Relaxed surfaces of Mg3Fe4V6O24 (P-1)

Miller indices refer to the conventional cell with roughly a = 6.8 Å, b = 8.2 Å, c = 10.0 Å, alpha = 105.4°, beta = 105.1°, gamma = 102.3°. A slab's termination, or an adsorbate's site, needn't be the most stable one. Unless it was free, the lattice is the bulk crystal's, which may come from another functional.

A (021) slab (12 Fe, 9 Mg, 72 O and 18 V atoms), relaxed in r2SCAN+U with the first 47 atoms held:
111
Lattice="6.6573 0 0 -2.92 22.6287 0 0 0 25.1503" pbc="T T F"
O 2.087 11.804 9.095
O 4.35 17.134 9.208
O 2.269 15.146 9.358
O -1.145 11.374 9.582
O -0.327 14.012 9.74
O -0.314 4.728 9.848
O 0.505 7.366 10.006
O 3.748 3.594 10.23
O 1.668 1.605 10.38
O 3.931 6.936 10.493
O 1.539 19.684 10.547
O -0.205 17.437 10.639
V 2.282 11.637 10.79
O 4.36 0.943 11.035
Mg 6.393 1.379 10.97
V 3.136 2.18 11.063
O 3.56 10.508 11.21
O -2.204 19.348 11.236
O -0.452 21.501 11.24
Fe 1.476 21.591 11.152
Mg 4.985 4.95 11.326
V -0.768 14.328 11.279
O 4.494 15.401 11.343
O 2.555 17.128 11.31
Fe -2.112 17.464 11.261
O 0.844 11.028 11.412
O 2.596 13.181 11.416
Fe 2.504 15.065 11.391
V 1.161 18.201 11.373
O 3.489 22.021 11.442
Fe -1.084 10.938 11.5
V 0.176 7.72 11.589
O -1.047 8.957 11.617
Mg 3.576 8.522 11.682
V -1.89 20.892 11.863
O 0.598 15.092 12.013
O -1.146 12.845 12.105
O 6.039 2.965 12.159
O 1.645 8.295 12.272
O -0.436 6.307 12.422
O 2.807 2.534 12.646
O 3.626 5.173 12.804
O 0.719 18.517 12.912
O 1.538 21.155 13.07
O -1.877 17.383 13.294
O 2.7 15.395 13.444
O -1.694 20.725 13.557
O -1.626 20.522 5.836
O 5.171 0.192 6.715
O 3.09 16.132 6.992
O 4.282 10.716 7.27
O -0.078 12.451 7.349
V -1.685 20.649 7.408
O 5.296 3.85 7.551
O 0.466 6.041 7.553
O 0.406 9.743 7.723
O -1.452 22.326 7.846
Mg 2.45 10.215 7.878
V -0.852 11.065 7.934
O 1.486 3.39 8.045
O 3.419 19.987 7.962
O -0.287 19.679 8.083
V 4.811 0.592 8.198
O 3.418 1.751 8.189
V 0.062 4.517 8.245
O 3.316 5.602 8.166
Fe 0.379 7.838 8.167
O 5.12 7.777 8.163
Fe 3.532 3.737 8.286
Fe 1.445 1.435 8.412
O 2.433 8.279 8.392
V 2.831 16.585 8.49
O 1.518 17.808 8.487
Fe 1.661 19.829 8.508
Mg 1.132 13.487 8.554
Mg -0.504 17.83 8.7
V 3.696 7.129 8.801
O 6.199 1.388 8.936
O 1.539 21.72 9.087
O -1.148 10.809 13.565
O 3.771 8.511 13.716
V 6.275 2.772 13.851
Mg 0.896 14.698 13.952
Fe -1.269 12.701 14.145
Mg -0.74 19.042 14.098
Fe 1.867 8.465 14.24
O -1.126 14.721 14.165
V 4.219 15.944 14.162
O 0.88 1.622 14.26
V 3.25 5.384 14.407
Fe -0.221 6.164 14.366
Fe 2.936 2.063 14.485
O 4.851 2.123 14.49
O -0.003 4.298 14.486
O -0.105 8.15 14.464
V 5.158 9.309 14.454
O 1.827 6.51 14.607
O 0.679 12.85 14.569
O 3.631 12.543 14.692
V 1.245 21.465 14.718
O 1.846 10.203 14.803
Mg -2.058 22.315 14.774
O 2.906 0.157 14.929
O 2.847 3.859 15.099
O 4.674 6.051 15.101
V 2.077 11.88 15.244
O 0.471 20.079 15.304
O 2.769 21.813 15.382
O 3.96 16.398 15.66
O 4.798 9.708 15.937
O 2.016 12.004 16.816

A (021) slab with OH added as an adsorbate (12 Fe, 1 H, 9 Mg, 73 O and 18 V atoms, net moment 3 μB), relaxed in r2SCAN+U with the first 34 atoms held:
113
Lattice="6.6573 0 0 -2.92 22.6287 0 0 0 25.1503" pbc="T T F"
O -1.626 20.522 5.835
O 5.171 0.192 6.714
O 3.09 16.132 6.991
O 4.282 10.716 7.27
O -0.078 12.451 7.348
V -1.685 20.649 7.407
O 5.296 3.85 7.551
O 0.466 6.041 7.553
O 0.406 9.743 7.722
O -1.452 22.326 7.845
Mg 2.45 10.215 7.877
V -0.852 11.065 7.933
O 1.486 3.39 8.044
O 3.419 19.987 7.961
O -0.287 19.679 8.082
V 4.811 0.592 8.197
O 3.418 1.751 8.188
V 0.062 4.517 8.244
O 3.316 5.602 8.165
Fe 0.379 7.838 8.166
O 5.12 7.777 8.162
Fe 3.532 3.737 8.285
Fe 1.445 1.435 8.411
O 2.433 8.279 8.391
V 2.831 16.585 8.489
O 1.518 17.808 8.486
Fe 1.661 19.829 8.507
Mg 1.132 13.487 8.553
Mg -0.504 17.83 8.7
V 3.696 7.129 8.801
O 6.199 1.388 8.935
O 2.087 11.804 9.094
O 1.539 21.72 9.086
O 4.35 17.134 9.207
O 2.232 15.099 9.326
O -1.057 11.238 9.617
O -0.421 14.117 9.654
O -0.326 4.716 9.84
O 0.49 7.411 10.026
O 3.681 3.677 10.286
O 1.616 1.715 10.416
O 3.941 6.96 10.489
O 1.566 19.703 10.551
O -0.238 17.546 10.666
V 2.326 11.627 10.824
Mg 6.305 1.529 10.936
O 4.283 1.038 10.99
O -0.548 21.554 11.034
V 3.084 2.26 11.14
O -2.282 19.412 11.093
Fe 1.385 21.671 11.089
O 3.565 10.49 11.234
V -0.798 14.379 11.226
O 2.547 17.121 11.246
Fe -2.147 17.534 11.246
Mg 4.951 5.012 11.317
Fe 2.533 15.079 11.347
O 3.435 22.137 11.308
O 2.651 13.194 11.404
O 4.495 15.468 11.374
V 1.188 18.219 11.371
Fe -1.041 10.939 11.476
O 0.898 11.072 11.496
V 0.179 7.73 11.614
Mg 3.617 8.494 11.75
O -1.029 8.955 11.665
V -1.988 20.989 11.674
O 0.637 15.038 11.935
O -1.202 12.886 12.025
O 5.937 3.021 12.245
O 1.664 8.31 12.275
O -0.413 6.286 12.411
O 2.8 2.489 12.762
O 3.579 5.358 12.773
O 0.819 18.487 12.944
O 1.432 21.293 12.91
O -1.855 17.558 13.229
O -1.794 20.824 13.395
O -1.166 10.878 13.539
O 2.703 15.418 13.475
O 3.745 8.582 13.766
V 6.139 2.852 13.943
Mg 0.881 14.767 13.905
Mg -0.744 19.186 13.943
Fe -1.307 12.785 14.071
O -1.139 14.822 14.081
V 4.229 16.068 14.089
Fe 1.831 8.554 14.241
O 0.82 1.767 14.335
V 3.201 5.521 14.372
Fe -0.27 6.243 14.378
O -0.144 8.226 14.437
V 5.141 9.404 14.464
O 0.637 12.923 14.519
O 2.818 0.265 14.573
Fe 2.816 2.129 14.632
O 4.684 2.221 14.577
O -0.115 4.369 14.556
O 1.761 6.608 14.635
O 3.601 12.609 14.632
V 1.182 21.614 14.563
Mg -2.108 22.411 14.623
O 1.801 10.285 14.814
O 2.761 3.981 14.94
O 4.631 6.148 15.111
V 2.042 11.974 15.207
O 0.393 20.26 15.184
O 2.701 21.968 15.21
O 4.018 16.522 15.591
O 4.82 9.825 15.95
O 2.649 1.961 16.375
H 2.631 2.87 16.715
O 1.993 12.14 16.775

A (021) slab with OH added as an adsorbate (12 Fe, 1 H, 9 Mg, 73 O and 18 V atoms, net moment 1 μB), relaxed in r2SCAN+U with the first 34 atoms held:
113
Lattice="6.6573 0 0 -2.92 22.6287 0 0 0 25.1503" pbc="T T F"
O -1.626 20.522 5.835
O 5.171 0.192 6.714
O 3.09 16.132 6.991
O 4.282 10.716 7.27
O -0.078 12.451 7.348
V -1.685 20.649 7.407
O 5.296 3.85 7.551
O 0.466 6.041 7.553
O 0.406 9.743 7.722
O -1.452 22.326 7.845
Mg 2.45 10.215 7.877
V -0.852 11.065 7.933
O 1.486 3.39 8.044
O 3.419 19.987 7.961
O -0.287 19.679 8.082
V 4.811 0.592 8.197
O 3.418 1.751 8.188
V 0.062 4.517 8.244
O 3.316 5.602 8.165
Fe 0.379 7.838 8.166
O 5.12 7.777 8.162
Fe 3.532 3.737 8.285
Fe 1.445 1.435 8.411
O 2.433 8.279 8.391
V 2.831 16.585 8.489
O 1.518 17.808 8.486
Fe 1.661 19.829 8.507
Mg 1.132 13.487 8.553
Mg -0.504 17.83 8.7
V 3.696 7.129 8.801
O 6.199 1.388 8.935
O 2.087 11.804 9.094
O 1.539 21.72 9.086
O 4.35 17.134 9.207
O 2.226 15.095 9.33
O -1.052 11.226 9.622
O -0.419 14.067 9.684
O -0.329 4.769 9.823
O 0.511 7.436 10.028
O 3.64 3.711 10.258
O 1.632 1.708 10.395
O 3.948 6.943 10.498
O 1.546 19.682 10.554
O -0.222 17.49 10.664
V 2.338 11.62 10.823
O -0.572 21.551 10.979
O 4.288 1.074 11.057
Mg 6.346 1.419 11.052
V 3.077 2.29 11.11
O -2.224 19.347 11.132
Fe 1.355 21.666 11.085
O 3.37 21.965 11.125
O 3.583 10.487 11.246
Mg 4.945 5.04 11.297
V -0.796 14.337 11.253
Fe 2.529 15.076 11.346
O 2.554 17.099 11.271
Fe -2.13 17.492 11.263
O 2.658 13.181 11.406
O 4.502 15.427 11.382
V 1.184 18.201 11.375
Fe -1.025 10.922 11.473
O 0.913 11.057 11.497
V 0.223 7.735 11.621
V -1.997 20.964 11.639
Mg 3.656 8.489 11.738
O -1.002 8.949 11.692
O 0.638 15.002 11.953
O 5.769 3.319 12.141
O -1.197 12.834 12.062
O 1.721 8.303 12.283
O -0.348 6.289 12.391
O 2.683 2.632 12.711
O 3.622 5.321 12.872
O 0.79 18.502 12.935
O 1.348 21.407 12.929
O 0.21 1.223 13.033
O -1.849 17.519 13.26
O -1.813 20.883 13.369
O 2.714 15.384 13.489
O -1.119 10.805 13.599
V 6.263 2.724 13.65
O 3.811 8.502 13.776
Mg 0.892 14.744 13.922
Mg -0.775 19.234 13.93
Fe -1.282 12.745 14.088
O -1.128 14.771 14.1
V 4.239 16.032 14.111
Fe 1.899 8.528 14.229
O 0.194 4.471 14.334
Fe -0.043 6.154 14.36
O -0.054 8.08 14.405
Fe 2.959 2.239 14.531
O 4.886 2.333 14.516
V 3.38 5.536 14.474
V 5.223 9.301 14.463
O 0.666 12.888 14.528
Mg -2.204 22.589 14.504
O 3.626 12.547 14.648
V 1.135 21.651 14.605
O 1.875 6.584 14.696
O 2.811 0.346 14.771
O 1.82 10.238 14.817
O 4.935 6.117 15.076
O 0.996 2.16 15.157
O 3.014 4.068 15.205
V 2.063 11.935 15.211
O 0.387 20.256 15.184
O 2.657 22.006 15.24
O 4.017 16.465 15.616
H 0.849 2.73 15.92
O 4.91 9.666 15.964
O 2.012 12.093 16.781

A (021) slab with OH added as an adsorbate (12 Fe, 1 H, 9 Mg, 73 O and 18 V atoms, net moment 1 μB), relaxed in r2SCAN+U with the first 34 atoms held:
113
Lattice="6.6573 0 0 -2.92 22.6287 0 0 0 25.1503" pbc="T T F"
O -1.626 20.522 5.835
O 5.171 0.192 6.714
O 3.09 16.132 6.991
O 4.282 10.716 7.27
O -0.078 12.451 7.348
V -1.685 20.649 7.407
O 5.296 3.85 7.551
O 0.466 6.041 7.553
O 0.406 9.743 7.722
O -1.452 22.326 7.845
Mg 2.45 10.215 7.877
V -0.852 11.065 7.933
O 1.486 3.39 8.044
O 3.419 19.987 7.961
O -0.287 19.679 8.082
V 4.811 0.592 8.197
O 3.418 1.751 8.188
V 0.062 4.517 8.244
O 3.316 5.602 8.165
Fe 0.379 7.838 8.166
O 5.12 7.777 8.162
Fe 3.532 3.737 8.285
Fe 1.445 1.435 8.411
O 2.433 8.279 8.391
V 2.831 16.585 8.489
O 1.518 17.808 8.486
Fe 1.661 19.829 8.507
Mg 1.132 13.487 8.553
Mg -0.504 17.83 8.7
V 3.696 7.129 8.801
O 6.199 1.388 8.935
O 2.087 11.804 9.094
O 1.539 21.72 9.086
O 4.35 17.134 9.207
O 2.232 15.097 9.332
O -1.049 11.227 9.62
O -0.414 14.084 9.678
O -0.346 4.769 9.821
O 0.512 7.434 10.03
O 3.582 3.719 10.247
O 1.635 1.708 10.415
O 3.942 6.942 10.501
O 1.564 19.679 10.544
O -0.219 17.501 10.665
V 2.342 11.617 10.822
O 4.288 1.047 11.047
Mg 6.352 1.411 11.026
O -0.536 21.541 11
V 3.084 2.287 11.145
Fe 1.384 21.671 11.06
O 3.411 21.993 11.13
Mg 4.854 5.099 11.233
O 3.585 10.48 11.238
V -0.786 14.349 11.249
O -2.214 19.36 11.163
O 2.558 17.106 11.275
Fe -2.125 17.493 11.272
O 2.665 13.18 11.405
Fe 2.54 15.072 11.351
O 4.508 15.44 11.386
V 1.19 18.205 11.374
Fe -1.021 10.922 11.479
O 0.918 11.053 11.495
V 0.22 7.723 11.626
O -0.998 8.94 11.681
V -1.972 20.974 11.654
Mg 3.654 8.491 11.756
O 5.533 3.293 12.034
O -1.187 12.848 12.049
O 0.65 15.008 11.952
O 1.721 8.27 12.29
O -0.381 6.26 12.372
O 2.725 2.588 12.75
O 3.576 5.321 12.857
O 0.795 18.513 12.935
O 1.476 21.313 12.897
O 0.255 1.376 13.065
O -1.839 17.53 13.267
O -1.778 20.927 13.384
V 6.094 2.812 13.531
O 2.725 15.386 13.488
O -1.123 10.82 13.563
O 3.815 8.495 13.782
Mg 0.905 14.733 13.92
Mg -0.757 19.252 13.933
Fe -1.271 12.739 14.086
O -1.116 14.777 14.095
V 4.251 16.032 14.112
O 0.208 4.19 14.249
Fe -0.078 6.078 14.295
Fe 1.897 8.506 14.255
O -0.049 8.117 14.383
Mg 0.78 0.043 14.485
V 3.335 5.48 14.466
V 5.236 9.309 14.451
O 0.675 12.88 14.528
V 1.24 21.642 14.538
O 2.923 0.377 14.559
O 4.804 2.26 14.565
Fe 3.013 2.193 14.656
O 1.895 6.543 14.729
O 3.637 12.559 14.65
O 1.855 10.233 14.815
O 4.843 6.003 15.097
O 2.945 3.924 15.158
V 2.078 11.929 15.213
O 0.428 20.31 15.171
O 2.735 22.026 15.205
O 1.379 1.897 15.506
O 4.029 16.462 15.618
H 1.019 2.742 15.807
O 4.947 9.689 15.954
O 2.025 12.085 16.782

A (021) slab with O added as an adsorbate (12 Fe, 9 Mg, 73 O and 18 V atoms), relaxed in r2SCAN+U with the first 34 atoms held:
112
Lattice="6.6573 0 0 -2.92 22.6287 0 0 0 25.1503" pbc="T T F"
O -1.626 20.522 5.835
O 5.171 0.192 6.714
O 3.09 16.132 6.991
O 4.282 10.716 7.27
O -0.078 12.451 7.348
V -1.685 20.649 7.407
O 5.296 3.85 7.551
O 0.466 6.041 7.553
O 0.406 9.743 7.722
O -1.452 22.326 7.845
Mg 2.45 10.215 7.877
V -0.852 11.065 7.933
O 1.486 3.39 8.044
O 3.419 19.987 7.961
O -0.287 19.679 8.082
V 4.811 0.592 8.197
O 3.418 1.751 8.188
V 0.062 4.517 8.244
O 3.316 5.602 8.165
Fe 0.379 7.838 8.166
O 5.12 7.777 8.162
Fe 3.532 3.737 8.285
Fe 1.445 1.435 8.411
O 2.433 8.279 8.391
V 2.831 16.585 8.489
O 1.518 17.808 8.486
Fe 1.661 19.829 8.507
Mg 1.132 13.487 8.553
Mg -0.504 17.83 8.7
V 3.696 7.129 8.801
O 6.199 1.388 8.935
O 2.087 11.804 9.094
O 1.539 21.72 9.086
O 4.35 17.134 9.207
O 2.229 15.102 9.329
O -1.052 11.234 9.618
O -0.421 14.108 9.661
O -0.328 4.729 9.837
O 0.503 7.412 10.03
O 3.701 3.704 10.253
O 1.623 1.69 10.385
O 3.942 6.94 10.496
O 1.568 19.719 10.58
O -0.241 17.555 10.672
V 2.335 11.621 10.822
Mg 6.324 1.477 10.922
O 4.298 1.038 10.964
O -0.554 21.553 11.008
V 3.102 2.266 11.054
Fe 1.379 21.678 11.131
O 3.576 10.484 11.234
V -0.803 14.366 11.233
O -2.273 19.4 11.162
Mg 4.941 5.046 11.317
O 2.534 17.126 11.272
Fe -2.155 17.518 11.254
O 3.408 22.098 11.318
O 2.649 13.19 11.403
Fe 2.525 15.077 11.351
O 4.489 15.459 11.375
V 1.175 18.233 11.39
Fe -1.03 10.924 11.476
O 0.91 11.059 11.492
V 0.206 7.719 11.623
O -1.007 8.942 11.67
V -1.975 20.995 11.691
Mg 3.641 8.488 11.752
O 0.63 15.031 11.941
O -1.197 12.868 12.03
O 6.041 2.968 12.202
O 1.697 8.285 12.287
O -0.389 6.275 12.413
O 2.811 2.578 12.649
O 3.648 5.254 12.894
O 0.779 18.531 12.953
O 1.325 21.5 13.013
O -1.876 17.527 13.245
O -1.734 20.883 13.405
O -1.141 10.848 13.54
O 2.698 15.385 13.477
O 3.792 8.543 13.771
V 6.279 2.796 13.886
Mg 0.881 14.734 13.91
Mg -0.834 19.155 13.955
Fe -1.294 12.749 14.077
O -1.136 14.789 14.083
V 4.224 16.026 14.099
O 0.896 1.666 14.296
Fe 1.881 8.512 14.255
Fe -0.195 6.189 14.385
O -0.089 8.181 14.433
Fe 2.931 2.179 14.508
O 4.844 2.163 14.527
O 0.008 4.33 14.508
V 3.279 5.463 14.494
V 5.193 9.361 14.461
O 0.649 12.89 14.525
O 3.614 12.579 14.635
O 1.843 6.566 14.679
V 1.116 21.577 14.706
O 1.834 10.25 14.806
Mg -1.925 22.348 14.822
O 2.916 0.286 15.052
O 2.861 3.935 15.171
O 4.717 6.112 15.175
V 2.058 11.939 15.207
O 0.344 20.195 15.199
O 2.715 21.931 15.362
O 4.007 16.467 15.602
O 4.875 9.779 15.948
O 3.716 21.303 16.136
O 2.01 12.095 16.775

A (021) slab with O added as an adsorbate (12 Fe, 9 Mg, 73 O and 18 V atoms), relaxed in r2SCAN+U with the first 34 atoms held:
112
Lattice="6.6573 0 0 -2.92 22.6287 0 0 0 25.1503" pbc="T T F"
O -1.626 20.522 5.835
O 5.171 0.192 6.714
O 3.09 16.132 6.991
O 4.282 10.716 7.27
O -0.078 12.451 7.348
V -1.685 20.649 7.407
O 5.296 3.85 7.551
O 0.466 6.041 7.553
O 0.406 9.743 7.722
O -1.452 22.326 7.845
Mg 2.45 10.215 7.877
V -0.852 11.065 7.933
O 1.486 3.39 8.044
O 3.419 19.987 7.961
O -0.287 19.679 8.082
V 4.811 0.592 8.197
O 3.418 1.751 8.188
V 0.062 4.517 8.244
O 3.316 5.602 8.165
Fe 0.379 7.838 8.166
O 5.12 7.777 8.162
Fe 3.532 3.737 8.285
Fe 1.445 1.435 8.411
O 2.433 8.279 8.391
V 2.831 16.585 8.489
O 1.518 17.808 8.486
Fe 1.661 19.829 8.507
Mg 1.132 13.487 8.553
Mg -0.504 17.83 8.7
V 3.696 7.129 8.801
O 6.199 1.388 8.935
O 2.087 11.804 9.094
O 1.539 21.72 9.086
O 4.35 17.134 9.207
O 2.224 15.093 9.321
O -1.058 11.228 9.622
O -0.428 14.087 9.666
O -0.305 4.725 9.842
O 0.48 7.422 10.027
O 3.689 3.69 10.27
O 1.604 1.727 10.425
O 3.938 6.978 10.487
O 1.557 19.693 10.551
O -0.24 17.533 10.663
V 2.323 11.628 10.825
Mg 6.3 1.536 10.943
O 4.288 1.037 11.01
O -0.56 21.546 11.016
V 3.084 2.274 11.143
O -2.29 19.401 11.089
Fe 1.378 21.687 11.1
V -0.807 14.359 11.234
O 2.547 17.106 11.237
Fe -2.149 17.538 11.24
Mg 5.003 4.933 11.328
O 3.566 10.496 11.25
Fe 2.525 15.084 11.338
O 3.432 22.135 11.31
O 2.645 13.192 11.403
O 4.493 15.447 11.372
V 1.186 18.211 11.366
Fe -1.043 10.933 11.472
O 0.895 11.072 11.502
V 0.178 7.727 11.616
Mg 3.621 8.495 11.735
O -1.033 8.954 11.708
V -1.993 20.987 11.667
O 0.628 15.024 11.934
O -1.209 12.858 12.049
O 5.889 3.103 12.205
O 1.667 8.333 12.272
O -0.369 6.288 12.42
O 2.832 2.553 12.74
O 3.609 5.413 12.758
O 0.814 18.459 12.941
O 1.406 21.263 12.902
O -1.86 17.546 13.227
O -1.791 20.818 13.387
O 2.697 15.414 13.474
O -1.155 10.845 13.593
O 3.744 8.55 13.779
V 6.191 2.936 13.896
Mg 0.872 14.79 13.905
Mg -0.742 19.184 13.936
Fe -1.301 12.791 14.074
O -1.146 14.81 14.088
V 4.221 16.067 14.089
O 0.721 1.736 14.169
Fe 1.833 8.595 14.202
V 3.275 5.592 14.35
Fe -0.141 6.256 14.441
O 0.094 4.532 14.505
O -0.128 8.148 14.467
V 5.142 9.368 14.476
O 0.646 12.937 14.519
O 2.825 0.24 14.599
O 4.822 2.404 14.63
O 1.767 6.631 14.615
O 3.607 12.594 14.636
V 1.157 21.591 14.564
Mg -2.129 22.408 14.61
Fe 2.803 2.156 14.755
O 1.78 10.297 14.808
O 2.859 4.122 14.942
O 4.837 6.185 15.03
V 2.041 11.989 15.206
O 0.396 20.217 15.186
O 2.679 21.973 15.193
O 4.005 16.516 15.59
O 4.803 9.767 15.962
O 2.513 2.041 16.334
O 1.993 12.149 16.775

A (021) slab with O added as an adsorbate (12 Fe, 9 Mg, 73 O and 18 V atoms, net moment 2 μB), relaxed in r2SCAN+U with the first 34 atoms held:
112
Lattice="6.6573 0 0 -2.92 22.6287 0 0 0 25.1503" pbc="T T F"
O -1.626 20.522 5.835
O 5.171 0.192 6.714
O 3.09 16.132 6.991
O 4.282 10.716 7.27
O -0.078 12.451 7.348
V -1.685 20.649 7.407
O 5.296 3.85 7.551
O 0.466 6.041 7.553
O 0.406 9.743 7.722
O -1.452 22.326 7.845
Mg 2.45 10.215 7.877
V -0.852 11.065 7.933
O 1.486 3.39 8.044
O 3.419 19.987 7.961
O -0.287 19.679 8.082
V 4.811 0.592 8.197
O 3.418 1.751 8.188
V 0.062 4.517 8.244
O 3.316 5.602 8.165
Fe 0.379 7.838 8.166
O 5.12 7.777 8.162
Fe 3.532 3.737 8.285
Fe 1.445 1.435 8.411
O 2.433 8.279 8.391
V 2.831 16.585 8.489
O 1.518 17.808 8.486
Fe 1.661 19.829 8.507
Mg 1.132 13.487 8.553
Mg -0.504 17.83 8.7
V 3.696 7.129 8.801
O 6.199 1.388 8.935
O 2.087 11.804 9.094
O 1.539 21.72 9.086
O 4.35 17.134 9.207
O 2.231 15.099 9.325
O -1.056 11.237 9.618
O -0.42 14.113 9.657
O -0.321 4.727 9.836
O 0.497 7.413 10.028
O 3.663 3.679 10.279
O 1.612 1.714 10.426
O 3.929 6.968 10.488
O 1.566 19.709 10.561
O -0.239 17.551 10.668
V 2.329 11.625 10.823
Mg 6.3 1.521 10.937
O 4.274 1.03 10.973
O -0.566 21.54 11.012
V 3.086 2.262 11.138
O -2.293 19.402 11.1
Fe 1.368 21.676 11.093
O 3.57 10.491 11.238
V -0.798 14.372 11.229
O 2.544 17.118 11.246
Fe -2.149 17.523 11.244
Fe 2.531 15.075 11.346
O 3.412 22.118 11.314
Mg 4.991 4.933 11.351
O 2.65 13.192 11.406
O 4.493 15.461 11.374
V 1.189 18.221 11.372
Fe -1.036 10.93 11.475
O 0.903 11.066 11.495
V 0.186 7.724 11.615
Mg 3.624 8.493 11.746
O -1.021 8.951 11.669
V -1.998 20.981 11.669
O 0.635 15.037 11.937
O -1.197 12.877 12.029
O 5.854 3.076 12.148
O 1.674 8.303 12.279
O -0.404 6.277 12.408
O 2.826 2.496 12.767
O 3.591 5.314 12.807
O 0.821 18.498 12.944
O 1.355 21.382 12.944
O -1.856 17.547 13.227
O -1.79 20.82 13.393
O -1.153 10.864 13.545
O 2.703 15.412 13.477
V 6.161 2.85 13.84
O 3.766 8.563 13.767
Mg 0.881 14.764 13.906
Mg -0.76 19.169 13.934
O 0.712 1.653 14.072
Fe -1.296 12.771 14.072
O -1.137 14.813 14.081
V 4.23 16.058 14.091
Fe 1.849 8.552 14.238
V 3.233 5.506 14.403
Fe -0.214 6.202 14.366
O -0.116 8.196 14.437
O -0.009 4.351 14.494
V 5.167 9.379 14.462
O 0.645 12.919 14.521
O 4.776 2.233 14.568
O 1.817 6.601 14.643
O 3.611 12.604 14.631
V 1.144 21.6 14.617
Mg -2.171 22.384 14.611
Fe 2.844 2.177 14.672
O 2.776 0.262 14.766
O 1.814 10.283 14.799
O 2.753 3.961 15.03
O 4.667 6.104 15.111
V 2.052 11.97 15.203
O 0.38 20.217 15.19
O 2.671 21.908 15.261
O 4.019 16.514 15.591
O 4.844 9.795 15.949
O 2.526 1.942 16.358
O 2.005 12.126 16.772

A (021) slab with O added as an adsorbate (12 Fe, 9 Mg, 73 O and 18 V atoms, net moment 2 μB), relaxed in r2SCAN+U with the first 34 atoms held:
112
Lattice="6.6573 0 0 -2.92 22.6287 0 0 0 25.1503" pbc="T T F"
O -1.626 20.522 5.835
O 5.171 0.192 6.714
O 3.09 16.132 6.991
O 4.282 10.716 7.27
O -0.078 12.451 7.348
V -1.685 20.649 7.407
O 5.296 3.85 7.551
O 0.466 6.041 7.553
O 0.406 9.743 7.722
O -1.452 22.326 7.845
Mg 2.45 10.215 7.877
V -0.852 11.065 7.933
O 1.486 3.39 8.044
O 3.419 19.987 7.961
O -0.287 19.679 8.082
V 4.811 0.592 8.197
O 3.418 1.751 8.188
V 0.062 4.517 8.244
O 3.316 5.602 8.165
Fe 0.379 7.838 8.166
O 5.12 7.777 8.162
Fe 3.532 3.737 8.285
Fe 1.445 1.435 8.411
O 2.433 8.279 8.391
V 2.831 16.585 8.489
O 1.518 17.808 8.486
Fe 1.661 19.829 8.507
Mg 1.132 13.487 8.553
Mg -0.504 17.83 8.7
V 3.696 7.129 8.801
O 6.199 1.388 8.935
O 2.087 11.804 9.094
O 1.539 21.72 9.086
O 4.35 17.134 9.207
O 2.233 15.094 9.324
O -1.056 11.236 9.617
O -0.418 14.107 9.659
O -0.347 4.733 9.837
O 0.492 7.421 10.026
O 3.689 3.689 10.283
O 1.627 1.695 10.407
O 3.939 6.966 10.498
O 1.572 19.691 10.547
O -0.231 17.529 10.662
V 2.326 11.627 10.823
Mg 6.332 1.469 10.932
O 4.307 1.022 10.984
O -0.533 21.533 11.036
V 3.097 2.248 11.144
O -2.264 19.391 11.104
Fe 1.399 21.673 11.091
Mg 4.836 5.16 11.215
O 3.567 10.491 11.235
V -0.793 14.372 11.23
O 2.555 17.107 11.24
Fe -2.137 17.519 11.248
Fe 2.534 15.077 11.341
O 3.452 22.099 11.303
O 2.651 13.19 11.407
O 4.498 15.455 11.374
V 1.196 18.207 11.364
Fe -1.039 10.941 11.478
O 0.899 11.066 11.495
V 0.18 7.736 11.616
O -1.029 8.958 11.666
V -1.966 20.967 11.683
Mg 3.616 8.506 11.762
O 0.642 15.03 11.94
O -1.2 12.878 12.031
O 1.666 8.306 12.284
O 6.065 2.82 12.358
O -0.438 6.294 12.393
O 2.834 2.46 12.746
O 3.543 5.373 12.754
O 0.83 18.465 12.938
O 1.459 21.252 12.907
O -1.843 17.543 13.233
O -1.757 20.811 13.406
O -1.159 10.87 13.545
O 2.706 15.415 13.483
O 3.749 8.578 13.777
Mg 0.886 14.764 13.91
Mg -0.72 19.166 13.947
V 6.21 2.794 14.037
Fe -1.302 12.781 14.076
O -1.134 14.811 14.087
V 4.233 16.061 14.096
Fe 1.833 8.547 14.251
V 3.188 5.501 14.36
Fe -0.27 6.23 14.356
O -0.14 8.209 14.438
O 0.895 1.76 14.522
O -0.077 4.361 14.527
V 5.149 9.397 14.47
O 0.642 12.916 14.521
O 2.888 0.242 14.587
O 1.765 6.592 14.628
O 3.603 12.599 14.63
V 1.225 21.578 14.559
O 4.721 2.207 14.706
Mg -2.045 22.379 14.654
Fe 2.899 2.125 14.8
O 1.8 10.277 14.813
O 2.758 3.95 14.929
O 4.629 6.111 15.077
V 2.045 11.968 15.208
O 0.431 20.228 15.186
O 2.749 21.944 15.195
O 4.025 16.516 15.597
O 4.834 9.82 15.956
O 2.781 1.952 16.396
O 2 12.132 16.776
